Relaxed structures: amorphous SiO2/HfO2 with an oxide layer of 50% B and 50% Ta

Each slab has the added oxide between SiO2 below and HfO2 above. Learned potentials melted, quenched and relaxed it. DFT then relaxed only its middle, for up to 12 steps.

A slab (B4Hf24O112Si24Ta4), relaxed in r2SCAN:
168
Lattice="10.5 0 0 0 10.5 0 0 0 29" pbc="T T F"
O 1.223 1.496 5.249
O 0.797 4.043 5.242
O 8.543 4.627 5.218
O 10.306 6.548 5.24
O 3.434 2.932 5.533
O 5.775 4.204 5.479
O 0.224 9.252 5.577
Si 10.056 5 5.722
Si 1.808 2.898 5.858
Si 1.114 0.074 6.03
Si 7.151 4.893 6.042
O 6.842 6.506 6.074
O 2.092 7.518 6.07
Si 0.482 7.724 6.122
O 2.669 10.062 6.083
Si 4.738 3.371 6.436
O 4.549 8.046 6.38
Si 3.081 8.616 6.718
Si 5.918 7.465 7.011
O 5.706 2.26 7.206
O 0.391 0.531 7.398
O 10.038 4.964 7.353
O 1.788 3.089 7.495
O 7.397 4.171 7.488
O 6.677 8.809 7.493
O 8.363 1.619 7.583
O 4.088 4.281 7.632
O 0.072 7.45 7.697
Si 7.131 2.637 7.973
Si 9.507 0.617 8.206
O 5.611 6.534 8.303
O 2.691 8.867 8.283
O 8.942 9.605 8.31
Si 2.647 4.184 8.368
O 1.87 5.605 8.357
Si 0.286 5.98 8.378
Si 7.537 9.067 8.838
O 2.275 0.763 9.647
O 4.63 1.436 9.595
O 6.974 2.401 9.561
O 7.65 7.648 9.602
O 6.747 10.22 9.639
O 9.798 1.171 9.694
Si 2.451 9.64 9.699
O 2.812 3.446 9.785
Si 6.35 6.663 9.778
O 10.263 5.772 9.889
Si 6.108 1.12 10.102
Si 3.238 1.941 10.228
O 6.788 5.268 10.468
O 3.779 9.263 10.53
O 1.21 9.196 10.688
O 5.457 7.394 10.884
O 10.425 3.353 11.015
Si 9.994 1.8 11.155
Si 10.288 4.947 11.299
Si 4.174 8.069 11.535
O 6.118 1.095 11.697
O 3.049 6.92 11.71
O 3.349 2.037 11.839
O 0.615 0.962 11.961
Si 7.279 4.964 11.999
O 8.673 1.626 12.056
O 8.883 5.203 12.068
Si 1.048 9.919 12.161
O 0.996 5.434 12.251
O 3.374 4.357 12.398
O 6.884 3.474 12.457
Si 7.184 1.897 12.588
Si 2.539 5.714 12.674
B 3.518 3.045 12.76
O 4.479 8.781 12.965
O 2.42 9.943 12.998
O 6.538 5.909 13.089
O 10.481 9.158 13.116
B 3.605 9.638 13.589
O 3.855 2.703 14.033
O 6.909 1.309 14.052
O 2.804 6.18 14.212
O 8.121 7.974 14.379
O 0.164 6.714 14.634
Ta 9.861 8.486 14.795
O 3.902 10.158 14.823
Hf 6.792 6.55 14.874
O 8.959 2.429 15.335
O 5.252 7.868 15.294
O 1.629 1.375 15.482
Hf 3.557 1.669 15.641
O 8.238 5.332 15.58
O 9.313 10.116 15.704
Ta 7.233 1.81 15.854
O 0.731 4.217 15.891
Hf 3.662 6.664 15.899
Ta 10.003 5.661 16.02
O 1.246 8.838 15.997
O 5.255 5.55 16.118
Hf 10.346 1.351 16.174
O 5.477 0.917 16.3
O 6.429 3.341 16.291
Hf 5.076 9.454 16.544
O 9.453 7.644 16.68
O 3.425 3.112 17.122
O 3.583 8.246 17.236
O 6.794 8.97 17.361
O 7.905 0.928 17.483
O 3.352 0.246 17.573
O 2.841 5.686 17.551
Ta 1.899 9.283 17.653
O 0.012 2.51 17.824
Hf 1.541 3.925 17.786
Hf 5.354 4.285 17.777
Hf 8.687 9.285 17.772
O 0.204 10.436 17.82
O 0.063 5.493 17.874
O 7.068 4.885 18.508
O 1.362 7.967 18.805
O 5.37 2.583 18.963
B 3.123 5.598 18.966
B 8.079 4.368 19.24
Hf 3.707 1.373 19.326
O 1.98 2.572 19.346
O 4.409 5.362 19.274
O 9.04 8.101 19.285
Hf 0.293 1.26 19.424
Hf 7.093 1.379 19.398
O 8.22 3.015 19.399
Hf 10.372 6.752 19.452
O 8.875 0.261 19.75
O 1.969 5.314 19.677
O 1.922 0.047 19.759
O 5.37 0.202 19.793
O 8.985 5.207 19.869
O 0.118 1.288 21.486
O 3.624 1.284 21.48
O 7.129 1.284 21.481
O 0.127 6.54 21.494
O 3.634 6.539 21.486
O 7.128 6.537 21.49
O 0.125 4.013 21.684
O 3.628 4.011 21.671
O 7.127 4.009 21.68
O 0.123 9.259 21.686
O 3.624 9.259 21.68
O 7.127 9.256 21.682
Hf 1.878 5.13 21.97
Hf 5.378 5.128 21.968
Hf 8.875 5.129 21.976
Hf 1.874 10.376 21.969
Hf 5.376 10.373 21.963
Hf 8.874 10.376 21.97
Hf 0.124 2.541 23.07
Hf 3.626 2.541 23.062
Hf 7.125 2.537 23.067
Hf 0.125 7.792 23.08
Hf 3.627 7.79 23.073
Hf 7.125 7.789 23.076
O 1.873 1.249 23.437
O 5.376 1.245 23.432
O 8.871 1.246 23.443
O 1.884 6.498 23.445
O 5.377 6.495 23.446
O 1.879 3.689 23.492
O 5.373 3.687 23.493
O 8.873 3.688 23.5
O 8.875 6.497 23.452
O 1.875 8.941 23.5
O 5.375 8.938 23.496
O 8.873 8.94 23.504

A slab (B4Hf24O112Si24Ta4), relaxed in r2SCAN:
168
Lattice="10.5 0 0 0 10.5 0 0 0 29" pbc="T T F"
O 5.078 5.465 5.137
O 4.267 8.167 5.083
O 4.216 2.88 5.212
O 3.462 0.288 5.326
O 9.48 2.924 5.524
O 1.594 2.156 5.606
O 6.843 3.628 5.576
O 1.657 8.867 5.722
Si 5.261 3.991 5.837
Si 5.203 6.975 5.762
Si 3.259 9.254 5.834
Si 3.172 1.799 5.883
O 6.788 7.422 5.865
O 10.28 0.239 5.959
O 8.656 5.58 6.046
O 9.494 8.159 6.095
Si 0.085 1.847 6.155
Si 8.335 3.964 6.15
Si 0.212 9.227 6.446
Si 8.275 7.118 6.527
O 4.516 6.729 7.202
O 4.916 3.97 7.449
O 3.715 9.208 7.404
O 3.427 1.845 7.494
O 8.313 3.641 7.731
O 0.013 2.103 7.756
O 8.092 7.309 8.147
O 0.502 9.185 8.064
Si 3.869 7.798 8.202
Si 4.4 2.756 8.422
Si 9.313 2.744 8.624
O 10.388 6.495 8.551
O 2.362 7.375 8.63
O 5.733 1.923 8.817
Si 0.817 7.701 8.792
O 6.843 9.814 8.89
O 8.335 1.505 9.073
Si 7.634 8.398 9.278
Si 6.882 0.897 9.393
O 4.396 8.254 9.699
O 3.746 3.323 9.775
O 9.983 3.348 9.966
O 8.904 8.983 10.107
O 0.904 8.173 10.405
O 6.853 7.551 10.453
O 6.747 0.908 11.049
Si 9.978 8.271 11.047
Si 3.842 8.597 11.186
O 1.122 1.648 11.324
Si 10.329 2.627 11.359
Si 3.763 3.355 11.375
O 2.881 9.912 11.402
O 9.414 6.723 11.456
O 9.197 1.593 11.792
O 2.745 4.553 11.784
O 3.242 7.237 11.876
Si 2.31 0.793 12.046
O 3.482 1.894 11.996
Si 6.433 7.786 11.988
O 5.149 3.716 12.118
O 5.206 8.843 12.063
Si 7.705 1.34 12.272
O 10.305 3.898 12.425
O 10.117 9.098 12.428
Si 2.686 5.939 12.598
O 5.999 6.388 12.729
Ta 9.863 5.691 12.873
O 1.152 6.207 12.997
O 7.649 8.219 12.97
O 7.252 2.672 13.062
O 7.838 0.228 13.447
Si 5.813 3.216 13.497
O 1.917 0.544 13.618
O 8.234 5.393 13.832
Ta 8.943 9.295 13.899
O 3.299 5.647 14.118
Si 6.692 5.836 14.083
O 5.034 2.038 14.305
O 9.891 7.275 14.436
O 5.938 4.472 14.512
B 1.105 0.359 14.679
O 10.355 10.383 14.675
O 6.546 6.894 15.326
B 4.79 1.803 15.607
B 10.198 6.76 15.656
O 8.187 9.161 15.753
O 3.908 0.718 15.896
Ta 2.743 5.432 15.882
O 0.959 6.166 15.929
O 1.525 0.694 15.994
O 2.934 3.638 16.32
B 2.715 0.907 16.527
O 9.252 6.735 16.643
O 5.265 2.505 16.657
O 4.012 6.452 16.721
Ta 7.018 8.091 16.69
O 5.66 9.3 17.166
O 2.851 1.158 17.952
Hf 4.059 3.127 18.11
O 6.394 6.908 18.247
O 8.229 8.507 18.34
O 0.202 1.339 18.437
O 0.225 4.643 18.398
O 2.892 4.956 18.414
O 0.312 8.37 18.384
O 8.233 1.249 18.464
O 8.302 4.744 18.49
Hf 4.386 10.156 18.526
Hf 9.656 6.427 18.593
O 3.387 8.333 18.613
Hf 4.333 6.42 18.772
Hf 9.647 10.056 18.772
Hf 9.477 3.014 18.87
O 5.333 4.449 18.922
O 5.192 1.575 19.104
Hf 6.933 1.118 19.935
Hf 1.634 1.312 19.914
Hf 1.606 4.767 19.936
Hf 6.945 4.995 19.918
Hf 1.734 8.306 19.881
O 5.808 9.788 19.883
Hf 6.96 8.137 19.952
O 2.944 2.971 20.148
O 0.57 6.551 20.075
O 0.528 10.048 20.24
O 0.337 3.017 20.343
O 8.37 6.583 20.326
O 3.055 10.216 20.277
O 7.944 3.028 20.354
O 3.016 6.515 20.412
O 8.319 10.003 20.401
O 5.683 6.608 20.467
O 1.882 1.294 22.039
O 7.132 1.291 22.04
O 1.882 4.792 22.041
O 7.129 4.793 22.041
O 1.882 8.293 22.038
O 7.132 8.289 22.038
O 4.41 1.293 22.24
O 9.662 1.29 22.239
O 4.41 4.796 22.239
O 9.66 4.787 22.24
O 4.411 8.294 22.237
O 9.66 8.291 22.237
Hf 3.299 3.044 22.524
Hf 8.549 3.039 22.525
Hf 3.299 6.545 22.524
Hf 8.549 6.54 22.523
Hf 3.299 10.042 22.524
Hf 8.55 10.041 22.524
Hf 0.638 1.289 23.627
Hf 5.885 1.292 23.626
Hf 0.636 4.788 23.626
Hf 5.884 4.793 23.627
Hf 0.635 8.289 23.625
Hf 5.887 8.291 23.625
O 1.933 3.04 23.997
O 7.18 3.041 23.996
O 1.933 6.543 23.997
O 7.184 6.544 23.998
O 9.993 6.539 24.049
O 1.933 10.041 23.997
O 7.182 10.044 23.995
O 4.739 3.045 24.052
O 9.992 3.038 24.051
O 4.742 6.545 24.051
O 4.741 10.042 24.051
O 9.992 10.039 24.05

A slab (B4Hf24O112Si24Ta4), relaxed in r2SCAN:
168
Lattice="10.5 0 0 0 10.5 0 0 0 29" pbc="T T F"
O 6.141 0.869 5.106
O 4.824 8.987 5.227
O 6.362 3.542 5.332
O 5.346 5.989 5.284
O 8.602 1.873 5.393
O 3.577 0.885 5.726
Si 7.016 2.098 5.733
Si 4.957 0.007 5.834
O 0.947 1.643 5.867
O 10.083 3.88 5.856
O 9.335 6.486 5.917
Si 5.143 7.518 5.894
O 1.465 5.712 5.96
Si 9.977 2.309 6.202
Si 5.979 4.816 6.262
Si 10.425 5.354 6.412
O 6.708 7.78 6.374
Si 2.174 0.802 6.547
O 1.809 9.721 6.519
Si 7.979 6.825 6.792
O 3.753 7.246 6.757
O 7.331 5.355 6.981
Si 2.366 6.455 7.111
O 6.782 2.084 7.345
O 5.356 10.391 7.431
O 5.014 4.557 7.543
O 9.706 1.882 7.748
O 1.222 7.476 7.656
Si 1.21 9.049 7.866
O 10.347 5.186 8.027
O 2.41 1.189 8.143
O 8.545 7.534 8.112
O 10.334 9.829 8.141
Si 6.513 0.741 8.203
O 2.702 5.34 8.238
O 7.905 10.429 8.221
Si 9.359 0.531 8.582
Si 4.13 4.897 8.859
O 2.077 9.376 9.202
Si 2.452 0.416 9.568
Si 10.211 5.113 9.639
Si 8.154 7.092 9.601
O 6.151 1.186 9.673
O 4.92 6.054 9.69
O 3.921 3.634 9.874
O 10.425 3.57 10.025
O 8.62 5.635 9.961
O 9.417 1.068 10.124
O 3.824 0.321 10.35
O 1.42 1.284 10.421
O 0.505 6.277 10.44
O 7.373 8.092 10.483
Si 0.061 2.087 10.704
Si 5.243 0.778 10.94
O 2.903 6.222 11.257
Si 4.499 6.175 11.298
Si 4.144 3.414 11.515
O 5.931 10.026 11.66
O 5.074 2.119 11.804
O 5.249 7.467 11.832
Si 1.401 6.266 11.877
Si 6.448 8.521 11.872
O 4.898 4.767 12.004
O 2.728 3.129 12.229
O 0.106 2.389 12.293
O 0.843 4.869 12.461
Si 1.277 3.405 12.92
O 1.363 7.383 12.987
O 7.436 8.39 13.069
O 8.487 0.042 14.05
O 1.008 0.611 14.004
O 8.821 2.937 14.269
Ta 9.789 1.327 14.496
O 1.291 3.174 14.504
O 4.045 7.97 14.492
Si 7.752 9.147 14.522
O 2.856 5.415 14.575
B 8.044 4.007 14.696
O 6.683 3.853 14.823
O 8.634 5.2 14.882
Ta 2.093 7.418 14.931
B 1.828 0.103 15.022
O 1.728 9.234 15.139
O 8.803 8.214 15.238
O 6.357 9.382 15.281
O 4.532 3.152 15.402
B 5.932 2.913 15.489
Ta 2.815 3.883 15.545
O 2.616 0.872 15.804
O 0.55 6.693 15.755
Ta 5.019 8.179 16.108
O 10.017 1.138 16.22
O 6.468 1.886 16.156
Hf 9.084 6.553 16.237
O 6.316 6.826 16.211
O 3.109 7.246 16.596
O 2.353 4.485 17.202
O 4.526 9.731 17.338
O 8.351 5.11 17.739
Hf 3.07 0.715 17.844
O 8.306 7.608 17.912
O 1.256 10 17.871
O 8.404 10.356 17.92
Hf 6.807 1.194 18.043
O 1.44 2.07 18.01
O 4.964 4.927 18
O 4.752 1.923 18.142
O 8.506 2.358 18.054
O 4.968 7.46 18.142
Hf 10.158 0.907 18.314
Hf 3.307 6.144 18.325
Hf 6.678 6.196 18.31
O 1.217 6.799 18.511
B 0.217 6.285 19.292
Hf 8.485 3.79 19.408
O 10.451 4.947 19.442
Hf 8.275 8.923 19.399
O 6.475 10.066 19.403
Hf 1.546 3.412 19.509
Hf 4.892 3.485 19.485
Hf 1.377 8.806 19.462
Hf 4.831 8.937 19.507
O 3.113 10.022 19.564
O 3.085 4.724 19.746
O 6.686 2.283 19.844
O 6.728 4.757 19.754
O 10.118 9.905 19.761
O 10.205 2.325 19.936
O 3.174 7.511 19.933
O 3.132 2.231 20.005
O 10.078 7.314 19.973
O 6.679 7.532 19.961
O 1.402 3.415 21.612
O 4.896 3.417 21.61
O 8.404 3.414 21.609
O 1.401 8.664 21.607
O 4.896 8.667 21.607
O 8.403 8.665 21.604
O 1.405 0.888 21.801
O 4.904 0.892 21.801
O 8.405 0.89 21.802
O 1.406 6.137 21.803
O 4.903 6.141 21.802
O 8.406 6.139 21.796
Hf 3.154 2.009 22.094
Hf 6.655 2.007 22.093
Hf 10.156 2.006 22.094
Hf 3.154 7.258 22.093
Hf 6.656 7.256 22.088
Hf 10.156 7.256 22.09
Hf 1.405 4.671 23.196
Hf 4.904 4.674 23.193
Hf 8.406 4.673 23.189
Hf 1.404 9.92 23.192
Hf 4.903 9.923 23.191
Hf 8.405 9.919 23.19
O 3.155 0.573 23.62
O 6.654 0.571 23.619
O 10.155 0.569 23.621
O 3.153 3.381 23.566
O 6.653 3.382 23.561
O 10.155 3.379 23.564
O 3.157 5.824 23.623
O 6.657 5.822 23.616
O 10.153 5.822 23.619
O 3.152 8.631 23.562
O 6.654 8.63 23.556
O 10.153 8.628 23.559

A slab (B4Hf24O112Si24Ta4), relaxed in r2SCAN:
168
Lattice="10.5 0 0 0 10.5 0 0 0 29" pbc="T T F"
O 1.266 4.502 5.151
O 9.204 5.132 5.327
O 0.423 7.21 5.259
O 2.024 1.841 5.476
O 6.231 4.824 5.515
O 1.295 9.807 5.544
O 7.524 7.031 5.584
Si 0.225 5.643 5.715
O 9.134 9.117 5.699
O 6.347 9.361 5.665
O 3.734 3.728 5.859
Si 7.704 5.474 5.922
Si 2.143 3.384 5.979
Si 0.193 8.676 5.984
Si 7.675 8.526 6.146
O 3.873 10.435 6.068
Si 2.305 0.413 6.21
Si 4.957 4.532 6.544
Si 5.14 9.681 6.741
O 4.251 5.845 7.182
O 0.579 5.734 7.309
O 1.551 3.405 7.521
O 7.866 5.01 7.471
O 4.654 8.32 7.48
O 0.396 8.59 7.575
O 2.048 0.667 7.793
O 5.615 3.677 7.761
O 7.579 8.41 7.771
O 5.914 10.472 7.942
O 7.849 2.363 8.21
Si 7.139 3.821 8.29
Si 4.088 7.032 8.27
Si 1.022 4.642 8.433
O 2.556 7.418 8.62
Si 7.001 9.549 8.765
Si 1.189 8.236 8.924
O 8.228 10.472 9.238
Si 2.267 0.319 9.429
O 10.242 4.579 9.426
O 2.248 4.957 9.514
Si 8.18 1.538 9.649
O 0.144 7.257 9.627
O 4.472 6.415 9.691
O 6.979 4.253 9.83
O 1.285 9.58 9.768
O 3.716 10.159 9.921
O 6.138 8.93 9.972
O 1.712 1.576 10.318
O 9.623 1.922 10.261
Si 10.019 5.965 10.269
O 8.478 6.294 10.426
Si 3.103 5.924 10.508
O 7.053 1.665 10.832
Si 4.856 9.392 10.87
Si 7.5 5.16 11.044
O 2.187 7.117 11.181
Si 0.376 1.788 11.278
O 0.341 5.795 11.707
O 4.562 8.051 11.745
O 6.377 5.988 11.778
O 3.847 5.432 11.866
O 5.318 10.474 11.941
O 8.427 4.244 11.998
B 1.186 6.901 12.077
Si 6.379 1.145 12.226
Si 4.982 6.559 12.281
O 0.28 0.575 12.361
O 0.402 3.032 12.393
O 5.435 2.285 12.911
O 7.548 0.462 13.152
O 0.957 7.618 13.18
O 2.732 1.454 13.292
Ta 9.825 4.517 13.308
O 9.135 6.316 13.48
Si 4.087 2.209 13.872
O 5.173 6.672 13.87
Ta 0.999 1.224 14.065
O 3.519 3.685 14.245
O 9.196 9.017 14.365
Si 8.444 10.469 14.413
O 0.793 5.303 14.508
O 8.948 3.724 14.671
Ta 10.163 7.375 14.656
O 9.47 1.177 14.777
O 3.606 8.713 14.858
O 1.289 10.244 15.087
O 4.498 1.346 15.167
O 1.195 2.662 15.339
Ta 4.756 7.501 15.507
Hf 2.216 4.325 15.582
O 7.474 10.479 15.731
O 4.089 5.626 15.998
O 9.016 6.472 15.964
O 6.303 8.449 16.052
O 0.972 7.574 16.198
Hf 8.493 2.607 16.306
B 6.582 9.743 16.439
O 6.609 2.57 16.549
Hf 2.347 9.264 16.454
B 4.54 4.736 16.948
O 3.876 3.544 16.958
Hf 4.858 1.706 17.085
B 9.07 5.807 17.116
O 3.791 7.803 17.218
O 3.175 0.313 17.445
O 8.825 4.46 17.372
O 5.95 10.342 17.505
O 9.274 1.444 17.672
O 1.737 5.134 17.709
O 5.417 5.149 17.922
O 1.321 9.132 18.225
O 9.457 6.477 18.274
Hf 1.017 7.019 18.353
Hf 4.388 6.835 18.945
O 5.316 2.117 19.05
O 2.343 2.283 19.099
Hf 2.131 0.309 19.292
O 5.658 8.212 19.35
O 2.608 7.252 19.478
Hf 9.158 1.555 19.589
O 7.797 3.116 19.592
O 10.442 3.25 19.612
Hf 1.875 4.075 19.587
Hf 9.075 4.791 19.594
Hf 5.743 10.131 19.62
Hf 5.886 3.898 19.717
O 3.972 5.031 20.033
O 7.505 0.376 20.131
O 0.316 0.518 20.138
O 7.238 5.495 20.128
O 0.468 5.695 20.086
O 3.89 0.097 20.175
O 2.132 4.248 21.788
O 5.635 4.24 21.791
O 9.131 4.244 21.788
O 2.127 9.494 21.788
O 5.633 9.491 21.793
O 9.123 9.494 21.791
O 2.132 1.519 21.989
O 5.632 1.516 21.996
O 9.13 1.519 21.992
O 2.13 6.771 21.973
O 5.629 6.765 21.981
O 9.127 6.768 21.978
Hf 0.379 0.404 22.277
Hf 3.88 0.404 22.283
Hf 7.381 0.402 22.284
Hf 7.379 5.649 22.271
Hf 0.378 5.654 22.266
Hf 3.877 5.652 22.271
Hf 2.132 2.99 23.374
Hf 5.633 2.987 23.378
Hf 9.133 2.99 23.376
Hf 2.128 8.235 23.367
Hf 5.63 8.232 23.371
Hf 9.128 8.233 23.37
O 0.381 4.279 23.739
O 3.879 4.278 23.743
O 7.384 4.277 23.746
O 0.375 9.524 23.742
O 3.874 9.523 23.745
O 0.383 1.838 23.805
O 3.881 1.838 23.81
O 7.383 1.836 23.812
O 0.38 7.083 23.793
O 3.876 7.083 23.797
O 7.378 7.081 23.798
O 7.377 9.521 23.751

A slab (B4Hf24O112Si24Ta4), relaxed in r2SCAN:
168
Lattice="10.5 0 0 0 10.5 0 0 0 29" pbc="T T F"
O 4.432 2.27 5.106
O 1.666 3.479 5.223
O 6.175 0.134 5.391
O 7.003 2.709 5.524
O 9.395 3.806 5.45
Si 5.783 1.675 5.833
Si 3.135 2.977 5.839
O 8.606 9.774 5.775
O 6.801 7.912 6.048
O 7.207 5.324 6.066
O 0.163 8.031 6.098
Si 0.353 3.848 6.174
Si 7.929 3.869 6.177
Si 7.053 9.508 6.218
O 0.58 0.2 6.331
O 3.737 4.37 6.404
Si 10.016 9.482 6.514
O 2.503 6.864 6.551
O 2.725 1.775 6.844
O 0.433 5.36 6.791
Si 6.63 6.561 6.953
Si 0.928 6.899 7.004
Si 3.577 5.791 7.15
O 5.041 6.431 7.242
Si 1.262 1.297 7.334
O 0.365 2.667 7.321
O 5.627 1.62 7.468
O 8.175 3.65 7.763
O 6.676 9.743 7.79
O 9.646 9.429 8.082
O 7.392 6.573 8.398
Si 6.426 0.661 8.525
O 2.892 5.455 8.581
O 0.65 7.372 8.559
O 1.536 0.612 8.763
O 7.923 1.244 8.788
Si 7.86 2.861 9.125
Si 10.213 8.47 9.277
O 6.347 3.41 9.484
O 5.605 0.378 9.861
Si 7.612 7.001 9.936
O 9.09 7.621 10.064
Si 1.649 0.012 10.232
Si 3.083 5.168 10.184
O 0.514 9.366 10.365
O 3.138 9.908 10.426
O 8.716 3.111 10.494
O 2.543 3.669 10.548
O 4.667 5.147 10.623
Si 6.123 4.474 10.695
O 7.292 5.606 10.674
O 6.677 8.083 10.72
Si 4.496 0.099 11.001
O 2.317 6.343 11.008
O 1.47 1.297 11.213
O 4.055 1.599 11.482
Si 2.639 2.39 11.549
Si 8.162 3.245 12.041
O 6.562 3.642 12.029
O 5.12 9.61 12.114
Si 1.833 6.806 12.508
Ta 6.583 8.4 12.594
O 0.282 6.328 12.659
O 8.259 1.794 12.79
O 8.932 4.464 12.794
O 1.771 8.44 12.78
O 8.164 7.18 12.892
O 2.449 2.895 13.068
Si 9.287 6.036 13.222
O 7.447 10.032 13.203
B 7.27 0.913 13.296
O 5.44 7.116 13.422
O 2.945 6.115 13.483
O 1.432 0.546 13.939
O 6.171 1.461 13.868
Si 1.286 9.407 14.014
Si 4.407 6.077 14.244
O 10.249 9.182 14.432
O 5.027 4.608 14.506
O 0.872 4.159 14.625
Ta 1.616 2.318 14.668
O 9.397 5.903 14.853
Hf 6.131 2.925 15.2
O 2.387 9.014 15.176
O 4.111 6.842 15.663
O 5.188 9.364 15.713
O 7.554 4.367 15.772
O 2.918 2.22 15.919
O 10.479 2.361 15.922
Ta 10.003 4.407 15.858
O 7.667 1.901 16.075
Hf 9.615 8.998 16.289
Ta 3.627 8.506 16.425
O 0.36 7.54 16.453
O 7.358 8.719 16.472
B 6.261 9.568 16.529
B 7.251 5.079 16.865
O 5.411 2.495 17.012
O 0.527 10.146 17.092
O 0.514 5.007 17.24
O 6.067 5.516 17.413
O 8.383 5.555 17.546
O 3.362 10.118 17.639
O 6.11 10.48 17.564
Hf 10.443 1.443 17.767
Hf 3.66 1.841 17.868
O 8.742 0.209 17.959
Hf 7.249 1.784 18.005
O 2.72 7.494 17.991
Hf 0.689 6.918 18.242
Hf 7.145 7.321 18.202
O 9.116 7.919 18.192
O 5.074 7.996 18.188
O 1.769 1.622 18.431
O 9.174 2.932 18.364
O 3.874 3.466 18.954
B 3.798 7.551 19.044
O 6.905 3.52 19.188
Hf 5.262 4.705 19.332
Hf 1.998 10.094 19.326
Hf 8.731 4.6 19.431
Hf 5.373 9.815 19.449
O 0.597 8.604 19.473
Hf 9.152 9.511 19.535
O 7.165 8.729 19.622
O 10.318 5.849 19.749
O 3.988 6.31 19.698
O 0.053 0.58 19.823
O 3.833 0.79 19.786
O 7.163 6.023 19.828
O 6.887 0.816 19.853
O 3.576 8.692 19.884
O 1.867 4.832 21.491
O 5.366 4.835 21.489
O 8.876 4.834 21.49
O 1.869 10.082 21.49
O 5.37 10.086 21.489
O 8.876 10.082 21.49
O 1.868 2.111 21.686
O 5.365 2.113 21.683
O 8.866 2.111 21.688
O 1.865 7.36 21.689
O 5.364 7.362 21.686
O 8.862 7.36 21.688
Hf 0.117 0.997 21.973
Hf 3.616 0.999 21.973
Hf 7.114 1.001 21.974
Hf 0.114 6.247 21.976
Hf 3.614 6.25 21.975
Hf 7.113 6.249 21.976
Hf 1.868 3.584 23.075
Hf 5.365 3.585 23.073
Hf 8.869 3.584 23.074
Hf 1.866 8.835 23.075
Hf 5.365 8.835 23.075
Hf 8.866 8.834 23.075
O 0.118 4.879 23.45
O 3.615 4.88 23.448
O 7.117 4.878 23.445
O 0.117 10.128 23.448
O 3.615 10.13 23.446
O 7.117 10.129 23.444
O 0.117 2.438 23.497
O 3.618 2.438 23.499
O 7.114 2.439 23.499
O 0.113 7.688 23.5
O 3.616 7.69 23.5
O 7.111 7.688 23.503
